Relaxed structures from a DFT study of an O vacancy in a stack of amorphous SiO2 between TaN(001) electrodes with 4.0 more O per nm²

They can include metastable forms and reference structures, such as a clean host or a free molecule. Learned potentials proposed many of the starting structures, and made any amorphous part.

A periodic cell (N65O103Si47Ta65), relaxed in r2SCAN:
280
Lattice="11.2093 0 0 0 11.2093 0 0.1542 0.5646 28.8184" pbc="T T T"
N 11.189 0.696 0.09
N 8.584 2.314 0.061
Ta 10.738 2.88 0.059
N 1.677 3.206 0.084
N 5.977 4.129 0.076
N 3.36 5.913 0.11
N 7.686 6.762 0.098
Ta 9.887 7.218 0.051
N 0.869 7.575 0.056
Ta 7.194 8.902 0.114
Ta 9.076 0.156 0.237
Ta 2.202 0.995 0.213
N 10.264 5.011 0.177
N 8.154 4.652 1.628
Ta 5.164 8.547 2.027
N 6.394 1.964 2.107
N 4.01 3.865 2.12
N 1.093 5.25 2.133
N 5.497 6.324 2.135
Ta 9.53 9.442 2.137
Ta 2.581 10.218 2.069
Ta 4.142 1.652 2.155
N 10.795 2.817 2.222
Ta 1.867 3.213 2.249
Ta 3.218 5.904 2.25
N 9.893 7.218 2.222
N 3.02 8.063 2.203
Ta 6.757 10.873 2.191
N 8.812 0.403 2.289
Ta 11.027 0.566 2.285
Ta 8.534 2.6 2.294
Ta 6.171 4.19 2.301
Ta 10.147 4.967 2.333
Ta 7.73 6.612 2.328
Ta 0.943 7.457 2.276
N 7.411 8.772 2.265
N 0.506 9.67 2.286
N 4.646 10.717 2.29
N 1.959 1.074 2.363
N 4.415 1.486 4.328
Ta 6.472 2.166 4.284
Ta 10.586 2.913 4.321
Ta 3.774 3.616 4.281
Ta 1.305 5.543 4.288
Ta 5.695 6.305 4.301
Ta 9.808 6.995 4.338
N 5.018 8.37 4.252
N 2.549 10.19 4.332
N 6.905 11.166 4.339
Ta 9.127 0.176 4.445
N 0.057 0.861 4.415
Ta 8.149 4.593 4.424
N 3.527 5.813 4.441
N 0.669 7.689 4.435
N 9.384 9.194 4.376
N 8.564 2.358 4.534
N 1.56 3.362 4.467
Ta 7.167 8.932 4.483
Ta 0.31 9.857 4.538
Ta 4.76 10.517 4.514
Ta 2.224 1.238 4.586
N 5.922 4.207 4.571
N 7.731 6.778 4.628
Ta 2.885 7.947 4.568
N 10.363 4.981 4.682
Ta 4.102 1.619 6.521
N 6.307 1.901 6.492
Ta 5.282 8.592 6.506
Ta 6.781 10.92 6.528
N 8.874 0.402 6.557
Ta 11.074 0.54 6.569
Ta 1.818 3.189 6.642
N 3.855 3.823 6.557
N 8.171 4.576 6.595
Ta 3.278 5.995 6.617
Ta 1 7.51 6.591
Ta 9.453 9.447 6.61
Ta 2.434 10.178 6.559
N 1.959 1.043 6.742
N 10.744 2.781 6.722
N 1.247 5.35 6.695
N 5.563 6.348 6.689
N 9.971 7.165 6.653
N 3.141 8.153 6.704
N 7.443 8.751 6.672
N 4.582 10.697 6.681
Ta 8.442 2.506 6.777
Ta 5.962 4.137 6.809
N 0.378 9.587 6.763
Ta 10.38 4.946 6.945
Ta 7.812 6.628 6.881
N 4.277 1.613 8.67
Ta 6.487 2.199 8.653
N 5.154 8.495 8.681
N 2.509 10.214 8.739
N 6.801 11.127 8.682
N 11.156 0.667 8.752
Ta 8.291 4.609 8.821
N 3.392 5.895 8.762
Ta 9.825 7.125 8.803
N 0.859 7.533 8.78
Ta 2.917 8.056 8.831
N 9.448 9.232 8.794
Ta 4.771 10.589 8.814
Ta 8.984 11.345 8.752
Ta 2.171 1.197 8.9
N 8.665 2.402 8.913
N 1.775 3.297 8.858
Ta 4.031 3.812 8.873
Ta 7.269 8.927 8.883
Ta 0.376 9.799 8.931
Ta 10.759 2.907 8.998
Ta 5.618 6.316 8.973
N 6.177 4.286 9.062
Ta 1.156 5.329 9.112
N 7.705 6.781 9.104
N 10.288 5.052 9.283
O 8.725 11.275 10.625
O 3.156 8.285 10.698
O 4.617 10.821 10.719
O 2.437 1.077 10.788
O 4.156 3.695 10.809
O 5.199 6.637 10.845
O 7.035 8.996 10.763
O 0.206 9.55 10.822
O 10.982 2.389 10.934
O 1.422 5.452 11.065
O 9.529 7.707 11.424
O 9.114 3.856 11.637
Si 3.66 0.503 11.685
O 6.706 3.2 11.682
Si 4.188 7.569 11.721
Si 5.095 3.162 11.996
Si 10.502 8.969 12.008
O 7.587 5.766 12.119
Si 10.017 2.605 12.19
Si 8.529 11.192 12.204
O 4.577 1.668 12.347
Si 6.592 9.163 12.309
Si 7.771 4.187 12.478
O 5.064 8.679 12.545
Si 1.99 5.631 12.577
Si 8.507 7.011 12.584
O 8.948 1.451 12.679
O 3.203 6.72 12.671
O 9.6 10.092 12.719
O 7.046 10.691 12.691
O 2.993 10.801 12.844
O 7.531 8.147 13.16
O 0.164 8.357 13.207
O 5.181 4.145 13.272
O 2.646 4.324 13.278
O 10.545 3.007 13.684
O 0.859 5.959 13.689
O 9.517 6.532 13.739
O 8.13 3.964 14.057
Si 11.006 7.062 14.12
Si 3.931 4.432 14.25
Si 2.569 10.859 14.372
O 1.131 0.396 14.792
Si 9.421 3.289 14.849
O 4.353 5.764 15.068
O 2.083 9.484 15.177
O 3.754 0.303 15.278
O 3.786 3.231 15.304
O 8.786 2.018 15.666
O 10.961 7.413 15.687
O 6.223 2.434 16.027
O 10.23 4.172 15.969
Si 1.035 10.485 16.018
O 10.786 9.903 16.389
Si 4.791 2.968 16.539
Si 7.534 1.719 16.645
Si 4.793 5.906 16.628
O 8.537 8.145 16.57
O 6.068 6.912 16.739
Si 10.149 8.399 16.684
Si 0.372 3.69 16.811
O 7.156 11.344 16.779
Si 3.555 0.358 16.905
O 5.096 4.41 17.236
O 1.995 11.115 17.227
O 4.017 1.842 17.416
O 3.469 6.413 17.39
Si 7.244 7.749 17.51
O 1.1 4.963 17.591
O 4.626 10.559 17.57
O 11.037 2.473 17.817
Si 6.205 10.646 17.919
O 6.669 9.127 18.112
O 7.797 2.272 18.168
O 10.51 8.107 18.202
Si 2.285 5.842 18.327
O 7.691 6.851 18.781
O 1.681 7.211 18.924
O 1.949 2.588 19.174
Si 0.438 2.054 19.265
O 6.386 11.562 19.254
Si 0.276 7.795 19.427
O 2.979 4.955 19.501
Si 7.386 1.606 19.592
O 0.592 0.496 19.715
Si 2.754 3.516 20.2
O 10.789 6.617 20.247
O 8.717 1.011 20.304
Si 7.2 6.346 20.257
O 0.484 9.136 20.276
O 4.126 2.679 20.379
O 10.848 2.933 20.385
O 6.599 2.661 20.576
O 8.454 5.475 20.846
Si 0.651 10.599 20.913
O 8.488 9.744 21.127
O 6.991 7.617 21.29
Si 5.257 2.195 21.427
Si 9.827 6.121 21.424
O 1.826 3.743 21.534
Si 9.041 11.217 21.534
Si 0.207 3.594 21.753
O 1.97 10.499 21.875
O 10.609 11.018 21.851
O 5.923 0.816 22.06
Si 8.142 8.466 22.061
O 10.678 4.973 22.165
O 9.409 7.449 22.28
O 4.387 2.56 22.777
O 8.399 0.616 22.889
O 11.07 2.578 22.959
Si 6.905 0.942 23.37
Si 2.403 10.211 23.429
O 7.73 9.149 23.475
O 3.682 11.194 23.745
Si 3.697 1.618 23.922
O 2.121 1.813 23.944
O 2.881 8.713 23.874
O 6.873 2.412 24.077
Si 0.666 2.331 24.324
O 1.065 10.39 24.311
O 6.371 11.176 24.509
Si 8.419 9.101 24.949
O 1.068 3.756 24.98
O 5.699 4.536 25.041
O 3.891 6.54 25.007
O 8.588 7.501 25.011
O 9.732 10.045 25.022
O 5.147 8.889 25.104
O 11.05 1.249 25.222
O 4.483 2.118 25.247
O 10.509 5.656 25.182
Si 3.71 8.153 25.162
Si 5.904 2.938 25.283
Si 11.135 10.819 25.351
Si 5.912 10.18 25.67
Si 4.79 5.547 25.929
Si 0.341 4.732 26.008
Si 9.406 6.53 25.961
O 7.394 9.578 26.188
O 3.079 8.474 26.649
O 8.436 5.471 26.71
O 6.565 2.662 26.751
O 5.101 10.976 26.787
O 3.96 4.545 26.907
O 1.271 5.711 26.902
O 5.666 6.548 26.875
O 0.355 10.444 26.854
O 10.795 3.67 26.992
O 10.116 7.556 26.987
Ta 8.204 4.873 28.495
Ta 3.173 8.661 28.562
N 5.303 8.915 28.569
N 2.659 10.691 28.637
N 4.438 2.057 28.738
Ta 6.513 2.528 28.672
N 9.482 9.853 28.722
Ta 4.874 11.029 28.742
Ta 3.928 4.232 28.812
Ta 1.389 5.994 28.808
Ta 5.784 6.897 28.756
Ta 0.442 10.252 28.776
N 7.026 11.654 28.8

A periodic cell (N65O103Si47Ta65), relaxed in r2SCAN:
280
Lattice="11.2093 0 0 0 11.2093 0 0.1542 0.5646 28.8184" pbc="T T T"
Ta 3.785 3.682 0.007
Ta 1.261 5.474 0.043
N 11.2 0.724 0.118
N 8.588 2.341 0.06
Ta 10.739 2.905 0.089
N 1.685 3.236 0.119
N 5.991 4.142 0.078
N 3.385 5.936 0.123
N 7.701 6.77 0.099
Ta 9.9 7.223 0.056
N 0.88 7.615 0.068
Ta 7.216 8.913 0.128
Ta 2.217 1.022 0.23
N 10.28 5.033 0.197
Ta 9.083 0.17 0.252
N 8.162 4.667 1.628
Ta 5.183 8.574 2.037
N 6.407 1.986 2.11
N 4.024 3.888 2.132
N 5.512 6.346 2.14
Ta 9.541 9.466 2.149
Ta 2.594 10.249 2.077
Ta 4.158 1.672 2.164
N 10.808 2.843 2.249
N 1.1 5.275 2.174
N 9.909 7.241 2.233
N 3.038 8.094 2.209
Ta 6.777 10.899 2.198
N 8.831 0.429 2.312
Ta 11.041 0.589 2.307
Ta 8.545 2.622 2.301
Ta 1.884 3.24 2.275
Ta 6.183 4.209 2.31
Ta 3.237 5.931 2.263
Ta 7.744 6.629 2.336
Ta 0.963 7.484 2.285
N 7.427 8.791 2.275
N 0.519 9.695 2.284
N 4.662 10.74 2.299
N 1.971 1.104 2.381
Ta 10.149 4.99 2.352
N 4.433 1.518 4.34
Ta 6.49 2.196 4.291
Ta 10.601 2.94 4.338
Ta 3.791 3.648 4.296
Ta 1.321 5.575 4.31
Ta 5.713 6.338 4.309
N 5.035 8.4 4.263
N 2.557 10.226 4.34
N 0.073 0.89 4.437
Ta 8.16 4.617 4.44
Ta 9.825 7.022 4.359
N 0.685 7.722 4.438
N 9.399 9.219 4.382
N 6.915 11.193 4.351
Ta 9.137 0.205 4.477
N 1.574 3.394 4.489
N 3.543 5.843 4.461
Ta 7.185 8.961 4.495
Ta 0.318 9.891 4.538
Ta 4.772 10.546 4.524
Ta 2.243 1.274 4.601
N 8.581 2.386 4.551
N 5.938 4.239 4.587
N 7.748 6.804 4.635
Ta 2.902 7.981 4.572
N 10.38 5.006 4.697
Ta 4.12 1.664 6.537
N 6.33 1.943 6.506
Ta 5.307 8.625 6.517
Ta 6.801 10.951 6.542
N 8.887 0.437 6.594
Ta 11.089 0.59 6.593
N 3.87 3.856 6.582
N 8.196 4.606 6.614
Ta 3.294 6.022 6.638
Ta 1.021 7.553 6.595
Ta 9.475 9.484 6.617
Ta 2.475 10.175 6.571
N 1.988 1.052 6.748
Ta 1.829 3.212 6.658
N 1.267 5.384 6.706
N 5.586 6.383 6.703
N 9.996 7.207 6.654
N 3.175 8.163 6.717
N 7.468 8.782 6.681
N 4.608 10.738 6.685
Ta 8.472 2.541 6.804
N 10.77 2.82 6.768
Ta 5.981 4.179 6.83
N 0.404 9.635 6.757
Ta 7.846 6.659 6.891
Ta 10.403 4.987 6.968
N 4.298 1.646 8.676
Ta 6.513 2.222 8.668
N 5.172 8.523 8.692
N 2.528 10.241 8.747
N 6.833 11.168 8.692
Ta 9.024 0.183 8.78
N 11.184 0.715 8.79
Ta 8.284 4.645 8.832
N 3.41 5.919 8.776
Ta 9.846 7.143 8.819
N 0.883 7.577 8.779
Ta 2.939 8.1 8.85
N 9.46 9.266 8.799
Ta 4.796 10.619 8.815
Ta 2.183 1.232 8.9
N 8.692 2.445 8.945
N 1.795 3.326 8.876
Ta 4.07 3.842 8.907
Ta 7.28 8.975 8.889
Ta 0.378 9.83 8.931
Ta 5.628 6.348 8.988
Ta 10.784 2.951 9.075
N 6.198 4.312 9.097
Ta 1.179 5.367 9.1
N 7.713 6.822 9.103
N 10.287 5.075 9.308
O 8.742 11.336 10.649
O 3.18 8.324 10.712
O 4.66 10.862 10.715
O 2.462 1.109 10.787
O 4.204 3.702 10.839
O 7.059 9.041 10.77
O 0.217 9.553 10.818
O 5.213 6.673 10.86
O 11.018 2.467 11.022
O 1.454 5.507 11.054
O 9.528 7.695 11.396
Si 3.68 0.52 11.677
Si 4.212 7.611 11.74
O 6.739 3.178 11.752
O 9.15 3.885 11.769
Si 5.122 3.161 12.042
Si 10.504 8.955 11.988
O 7.56 5.75 12.158
Si 8.572 11.219 12.23
Si 10.072 2.651 12.311
Si 6.625 9.197 12.32
O 4.575 1.674 12.385
Si 7.777 4.182 12.568
Si 2.016 5.672 12.566
Si 8.503 6.999 12.564
O 5.095 8.718 12.558
O 9.039 1.449 12.744
O 3.219 6.773 12.694
O 9.614 10.078 12.706
O 7.085 10.72 12.718
O 3.004 10.761 12.78
O 2.687 4.366 13.248
O 7.557 8.158 13.151
O 0.163 8.331 13.18
O 5.203 4.148 13.319
O 0.87 5.949 13.673
O 9.519 6.499 13.7
O 10.536 3.05 13.844
Si 11.001 7.037 14.088
O 8.103 3.95 14.158
Si 3.935 4.469 14.266
Si 2.528 10.831 14.29
O 1.077 0.376 14.636
Si 9.356 3.219 14.976
O 4.379 5.773 15.125
O 2.016 9.472 15.101
O 3.687 11.499 15.215
O 3.709 3.261 15.303
O 8.706 1.855 15.612
O 10.923 7.364 15.653
O 6.132 2.304 15.873
Si 0.933 10.489 15.878
O 10.661 9.924 16.183
O 9.977 3.99 16.289
Si 7.417 1.596 16.546
Si 4.758 2.9 16.472
Si 4.784 5.797 16.709
Si 10.239 8.402 16.689
O 7.019 11.238 16.71
Si 3.448 0.33 16.836
O 8.639 8.072 16.846
O 6.053 6.815 16.91
O 1.864 11.138 17.099
O 5.193 4.289 17.2
O 3.969 1.793 17.355
O 3.361 6.075 17.455
O 4.475 10.485 17.508
Si 7.227 7.709 17.649
O 0.981 4.522 17.705
Si 10.706 3.759 17.751
Si 6.053 10.582 17.861
O 10.806 2.12 18.029
O 11.126 8.318 18.021
O 7.655 2.21 18.058
O 6.558 9.092 18.092
Si 2.248 5.344 18.392
O 7.623 6.937 18.988
O 1.876 1.916 19.092
O 1.642 6.58 19.239
O 6.233 11.525 19.169
Si 0.381 1.363 19.255
O 3.063 4.272 19.304
Si 0.292 7.456 19.325
O 10.276 6.42 19.397
Si 7.255 1.545 19.486
O 0.434 10.964 19.491
Si 9.895 4.887 19.757
Si 2.773 2.856 20.028
O 8.589 0.937 20.183
O 4.069 1.935 20.282
O 6.497 2.577 20.511
O 8.413 5.077 20.475
Si 7.94 6.64 20.538
O 0.45 8.513 20.521
O 11.002 1.914 20.669
Si 0.446 10.081 20.877
O 10.911 4.484 20.958
O 7.794 9.883 21.1
Si 5.24 1.97 21.381
O 1.944 3.188 21.392
O 6.703 7.345 21.437
O 9.018 7.586 21.396
Si 8.804 11.118 21.421
Si 0.332 3.14 21.565
O 10.291 10.52 21.639
O 1.743 10.286 21.855
Si 7.771 8.51 21.961
O 5.963 0.71 22.123
O 4.391 2.538 22.663
O 8.445 0.652 22.827
O 11.063 2.91 23.08
Si 6.966 0.933 23.398
Si 2.316 10.159 23.381
O 7.726 9.084 23.468
O 3.599 11.18 23.561
Si 3.659 1.601 23.797
O 2.083 1.826 23.848
O 2.828 8.698 23.898
O 6.885 2.408 24.078
O 1.038 10.421 24.326
Si 0.7 2.419 24.361
O 6.483 11.159 24.556
O 8.783 7.49 24.9
Si 8.463 9.068 24.917
O 5.655 4.516 25.028
O 3.883 6.551 25.026
O 9.703 10.106 25.012
O 4.461 2.064 25.135
O 1.241 3.729 25.14
O 5.126 8.917 25.062
O 11.045 1.308 25.191
Si 5.865 2.916 25.249
O 10.614 5.625 25.194
Si 3.697 8.165 25.166
Si 11.11 10.877 25.348
Si 5.958 10.143 25.674
Si 4.781 5.545 25.931
Si 9.5 6.52 25.935
Si 0.436 4.741 26.073
O 7.414 9.459 26.17
O 6.503 2.65 26.735
O 8.486 5.503 26.692
O 3.097 8.496 26.664
O 5.158 10.955 26.792
O 3.959 4.549 26.922
O 5.675 6.541 26.875
O 0.324 10.511 26.858
O 10.827 3.697 27.026
O 1.322 5.759 26.953
O 10.147 7.561 26.991
Ta 8.217 4.914 28.484
Ta 3.19 8.687 28.574
N 5.323 8.926 28.584
N 2.674 10.718 28.643
N 4.454 2.075 28.75
Ta 6.528 2.553 28.655
N 9.498 9.863 28.733
Ta 4.897 11.043 28.745
Ta 5.79 6.908 28.755
Ta 0.446 10.284 28.777
N 7.042 11.673 28.806

A periodic cell (N65O104Si47Ta65), relaxed in HSE06:
281
Lattice="11.2093 0 0 0 11.2093 0 0.1542 0.5646 28.8184" pbc="T T T"
N 11.205 0.719 0.109
N 8.601 2.345 0.075
Ta 10.75 2.925 0.064
N 1.702 3.24 0.087
N 6.006 4.175 0.09
N 3.358 5.955 0.118
N 7.692 6.815 0.119
Ta 9.883 7.284 0.068
N 0.88 7.594 0.073
Ta 7.202 8.933 0.134
N 6.886 11.127 0.055
Ta 2.223 1.036 0.23
N 10.264 5.061 0.163
Ta 9.111 0.197 0.258
N 8.162 4.708 1.631
Ta 5.169 8.585 2.034
N 6.406 2.011 2.139
N 4.019 3.89 2.108
N 1.108 5.286 2.113
Ta 9.554 9.469 2.146
Ta 2.565 10.284 2.1
Ta 4.146 1.677 2.161
N 10.805 2.853 2.213
Ta 1.878 3.243 2.248
N 5.508 6.359 2.152
N 9.912 7.246 2.241
N 3.025 8.107 2.212
N 8.827 0.439 2.285
Ta 11.04 0.612 2.295
Ta 8.545 2.646 2.301
Ta 6.189 4.229 2.306
Ta 10.161 4.996 2.325
Ta 3.228 5.939 2.252
Ta 7.741 6.653 2.343
Ta 0.971 7.479 2.281
N 7.416 8.813 2.253
N 0.519 9.713 2.296
N 4.658 10.748 2.285
Ta 6.772 10.903 2.255
N 1.968 1.124 2.382
N 4.42 1.536 4.333
Ta 6.49 2.204 4.308
Ta 10.61 2.966 4.302
Ta 3.785 3.66 4.267
Ta 1.322 5.573 4.27
Ta 5.698 6.335 4.297
N 5.042 8.415 4.265
Ta 9.145 0.206 4.41
N 0.055 0.904 4.419
Ta 8.161 4.639 4.443
N 3.537 5.855 4.446
Ta 9.796 7.029 4.355
N 0.682 7.717 4.416
N 9.399 9.228 4.383
N 2.549 10.239 4.351
N 6.922 11.208 4.361
N 8.593 2.394 4.52
N 1.582 3.396 4.458
Ta 7.189 8.969 4.463
Ta 0.31 9.893 4.538
Ta 4.763 10.571 4.519
Ta 2.227 1.28 4.592
N 5.933 4.241 4.561
N 7.72 6.815 4.622
Ta 2.913 8 4.562
N 10.38 5.026 4.659
N 8.901 0.408 6.54
Ta 4.102 1.657 6.517
N 6.307 1.923 6.477
Ta 5.315 8.631 6.504
Ta 6.755 10.957 6.505
Ta 11.136 0.574 6.556
Ta 1.817 3.193 6.627
N 3.866 3.841 6.558
N 8.223 4.591 6.607
Ta 3.29 6.013 6.608
N 9.985 7.18 6.631
Ta 1.019 7.55 6.561
N 7.469 8.798 6.646
Ta 9.472 9.483 6.619
Ta 2.439 10.128 6.564
N 2.011 1.025 6.726
Ta 8.449 2.499 6.747
N 10.764 2.809 6.733
N 1.279 5.384 6.668
N 5.579 6.373 6.678
N 3.175 8.142 6.697
N 4.566 10.716 6.678
Ta 5.997 4.148 6.795
N 0.385 9.606 6.753
Ta 10.433 4.972 6.924
Ta 7.82 6.659 6.861
Ta 6.52 2.204 8.615
N 6.828 11.135 8.636
N 4.297 1.644 8.652
N 3.422 5.893 8.733
N 0.884 7.569 8.736
N 5.162 8.525 8.682
N 2.497 10.222 8.714
Ta 9.059 11.365 8.732
N 11.186 0.713 8.753
N 1.781 3.311 8.84
Ta 8.261 4.67 8.781
Ta 9.851 7.138 8.765
Ta 2.936 8.088 8.809
N 9.433 9.238 8.803
Ta 4.782 10.612 8.789
Ta 2.178 1.246 8.857
N 8.677 2.461 8.868
Ta 4.083 3.837 8.875
Ta 5.63 6.382 8.947
Ta 7.272 8.925 8.862
Ta 0.316 9.82 8.929
Ta 10.754 2.967 9.018
N 6.189 4.319 9.049
Ta 1.171 5.349 9.046
N 7.726 6.815 9.094
N 10.273 5.08 9.248
O 8.703 11.356 10.588
O 2.437 1.109 10.744
O 3.168 8.298 10.668
O 7.047 9.034 10.737
O 4.608 10.855 10.682
O 4.22 3.686 10.798
O 5.211 6.673 10.814
O 0.188 9.506 10.812
O 10.97 2.469 10.956
O 1.473 5.477 10.997
O 9.51 7.69 11.458
Si 3.638 0.519 11.651
O 9.139 3.913 11.749
Si 4.202 7.599 11.696
O 6.733 3.193 11.759
Si 5.115 3.15 12.02
Si 10.472 8.962 12.012
O 7.544 5.761 12.214
Si 8.53 11.238 12.166
O 4.558 1.664 12.341
Si 10.041 2.652 12.253
Si 6.6 9.204 12.281
Si 2.002 5.666 12.515
O 5.071 8.717 12.507
Si 7.778 4.188 12.573
O 3.216 6.754 12.647
Si 8.475 7.018 12.617
O 8.983 1.471 12.679
O 9.58 10.12 12.66
O 7.048 10.733 12.655
O 2.934 10.789 12.766
O 7.515 8.186 13.15
O 5.163 4.134 13.293
O 2.647 4.389 13.271
O 0.093 8.394 13.262
O 0.809 5.98 13.553
O 10.544 2.997 13.781
O 9.472 6.546 13.78
O 8.135 3.935 14.149
Si 10.98 7.043 14.103
Si 3.919 4.466 14.259
Si 2.509 10.777 14.294
O 1.037 11.431 14.73
Si 9.395 3.192 14.938
O 4.413 5.755 15.116
O 2.11 9.382 15.115
O 3.68 11.478 15.177
O 3.706 3.253 15.294
O 8.729 1.87 15.63
O 10.99 7.255 15.693
O 6.143 2.256 15.802
Si 1.027 10.327 15.971
O 10.095 3.964 16.203
Si 4.785 2.863 16.425
Si 7.424 1.604 16.538
O 10.84 9.696 16.469
Si 4.825 5.756 16.697
O 7.099 11.235 16.729
O 8.619 7.981 16.763
Si 10.244 8.184 16.787
Si 3.529 11.484 16.803
O 6.08 6.772 16.956
O 1.978 11.032 17.133
O 5.233 4.243 17.158
O 4.034 1.74 17.317
O 3.411 6.04 17.44
O 4.574 10.432 17.434
Si 10.831 3.676 17.631
O 1.049 4.499 17.683
Si 7.262 7.673 17.655
O 10.977 2.04 17.821
Si 6.127 10.566 17.86
O 7.558 2.254 18.043
O 6.642 9.077 18.107
O 10.773 7.777 18.231
Si 2.303 5.323 18.378
O 9.923 4.176 18.893
O 1.969 1.9 19.027
O 7.728 6.944 19.012
Si 0.49 1.301 19.087
O 1.725 6.574 19.209
O 6.223 11.529 19.162
O 3.115 4.261 19.303
O 0.533 10.915 19.384
Si 7.17 1.607 19.483
Si 0.335 7.3 19.556
Si 2.755 2.865 20.027
O 8.529 1.076 20.188
O 10.652 6.22 20.305
O 11.02 1.841 20.446
O 4 1.931 20.423
Si 9.807 4.871 20.357
O 6.392 2.62 20.517
O 0.575 8.559 20.503
Si 7.855 6.801 20.611
O 8.283 5.253 20.79
Si 0.469 10.122 20.819
O 7.697 10.07 21.136
O 1.808 3.26 21.292
O 6.608 7.55 21.429
O 8.924 7.796 21.394
Si 8.799 11.236 21.387
Si 5.184 2.061 21.494
O 10.262 10.56 21.48
Si 0.278 2.833 21.606
O 10.427 4.03 21.578
O 1.71 10.368 21.858
Si 7.683 8.698 21.974
O 5.97 0.875 22.278
O 8.512 0.747 22.821
O 4.299 2.646 22.763
O 0.198 2.064 23
Si 2.285 10.249 23.38
Si 7.071 1.06 23.467
O 7.69 9.205 23.499
O 3.516 11.328 23.518
O 2.829 8.808 23.926
Si 3.725 1.684 23.974
O 7.082 2.541 24.138
O 1.004 10.519 24.316
Si 0.736 2.272 24.493
O 2.293 1.944 24.627
O 6.618 11.285 24.645
O 0.813 3.85 24.797
O 8.627 7.545 24.939
Si 8.415 9.136 24.949
O 3.964 6.647 25.011
O 5.128 9.072 25.035
O 5.732 4.589 25.068
O 9.699 10.108 25.054
O 4.739 2.048 25.178
O 10.488 5.758 25.212
Si 3.734 8.257 25.165
Si 6.044 3.009 25.306
O 11.031 1.286 25.419
Si 11.108 10.853 25.423
Si 5.982 10.257 25.698
Si 4.824 5.618 25.938
Si 0.293 4.777 25.979
Si 9.377 6.609 25.975
O 7.397 9.528 26.226
O 8.417 5.551 26.731
O 3.142 8.535 26.676
O 6.638 2.752 26.805
O 5.163 11.027 26.824
O 3.984 4.615 26.911
O 1.272 5.705 26.888
O 5.688 6.603 26.907
O 0.367 10.4 26.886
O 10.819 3.702 26.997
O 10.056 7.646 27.006
Ta 8.265 4.914 28.511
Ta 3.224 8.707 28.584
N 5.34 8.945 28.582
Ta 6.525 2.593 28.719
N 9.479 9.912 28.738
N 2.693 10.721 28.697
N 4.458 2.096 28.757
Ta 3.952 4.282 28.809
Ta 1.391 6.01 28.79
Ta 5.802 6.922 28.789
Ta 0.441 10.256 28.81
Ta 4.907 11.046 28.767
